Relaxed crystal structures

La4Zn3Sb8 (I-42m), relaxed in r2SCAN+rVV10:
{"group": "I-42m", "cell": {"a": 6.244, "c": 20.995}, "sites": [["La", "8i", 0.2468, 0.2468, 0.1308], ["Zn", "2a", 0, 0, 0], ["Zn", "4c", 0, 0.5, 0], ["Sb", "4d", 0, 0.5, 0.25], ["Sb", "4e", 0, 0, 0.2507], ["Sb", "8i", 0.2467, 0.2467, 0.4245]]}

Y5ZnSb3 (P63/mcm), relaxed in r2SCAN+rVV10:
{"group": "P6_3/mcm", "cell": {"a": 9.129, "c": 6.348}, "sites": [["Y", "4d", "1/3", "2/3", 0], ["Y", "6g", 0.2634, 0, 0.25], ["Sb", "6g", 0.6158, 0, 0.25], ["Zn", "2b", 0, 0, 0]]}

La4ZnSb2 (I-42d), relaxed in r2SCAN+rVV10:
{"group": "I-42d", "cell": {"a": 9.459, "c": 9.838}, "sites": [["La", "16e", 0.0738, 0.3116, 0.9499], ["Zn", "4a", 0, 0, 0], ["Sb", "8d", 0.3818, 0.25, 0.125]]}

Zr5ZnSb2 (I4/mcm), relaxed in r2SCAN+rVV10:
{"group": "I4/mcm", "cell": {"a": 11.075, "c": 5.523}, "sites": [["Zr", "4b", 0, 0.5, 0.25], ["Zr", "16k", 0.0765, 0.2142, 0], ["Zn", "4a", 0, 0, 0.25], ["Sb", "8h", 0.1634, 0.6634, 0]]}

Zr5ZnSb2 (Pnma), relaxed in r2SCAN+rVV10:
{"group": "Pnma", "cell": {"a": 10.863, "b": 8.63, "c": 7.349}, "sites": [["Zr", "8d", 0.0588, 0.0504, 0.6876], ["Zr", "4c", 0.2182, 0.25, 0.3368], ["Zr", "4c", 0.2931, 0.25, 0.8472], ["Zr", "4c", -0.0003, 0.25, 0.024], ["Sb", "8d", 0.1776, 0.9951, 0.068], ["Zn", "4c", 0.9694, 0.25, 0.3995]]}

V4ZnSb2 (I4/mcm), relaxed in r2SCAN+rVV10:
{"group": "I4/mcm", "cell": {"a": 10.181, "c": 4.73}, "sites": [["V", "16k", 0.0803, 0.2154, 0], ["Zn", "4a", 0, 0, 0.25], ["Sb", "8h", 0.1506, 0.6506, 0]]}

Zr5ZnSb2 (C2), relaxed in r2SCAN+rVV10:
{"group": "C2", "cell": {"a": 5.527, "b": 15.609, "c": 8.331, "beta": 109.23}, "sites": [["Zr", "4c", 0.0952, 0, 0.2022], ["Zr", "4c", 0.1104, 0.635, 0.2017], ["Zr", "4c", 0.1716, 0.2147, 0.3513], ["Zr", "4c", 0.1862, 0.4195, 0.3603], ["Zr", "4c", 0.2463, 0.3097, 0.0008], ["Zn", "2a", 0, 0.1523, 0], ["Zn", "2b", 0, 0.0674, 0.5], ["Sb", "2a", 0, 0.4768, 0], ["Sb", "2b", 0, 0.5676, 0.5], ["Sb", "4c", 0.1643, 0.8165, 0.3273]]}

Zr5ZnSb2 (Cmcm), relaxed in r2SCAN+rVV10:
{"group": "Cmcm", "cell": {"a": 14.285, "b": 8.446, "c": 5.714}, "sites": [["Zr", "8e", 0.338, 0, 0], ["Zr", "4c", 0, 0.2667, 0.25], ["Zr", "8g", 0.1196, 0.871, 0.25], ["Zn", "4c", 0, 0.6101, 0.25], ["Sb", "8g", 0.306, 0.6918, 0.25]]}
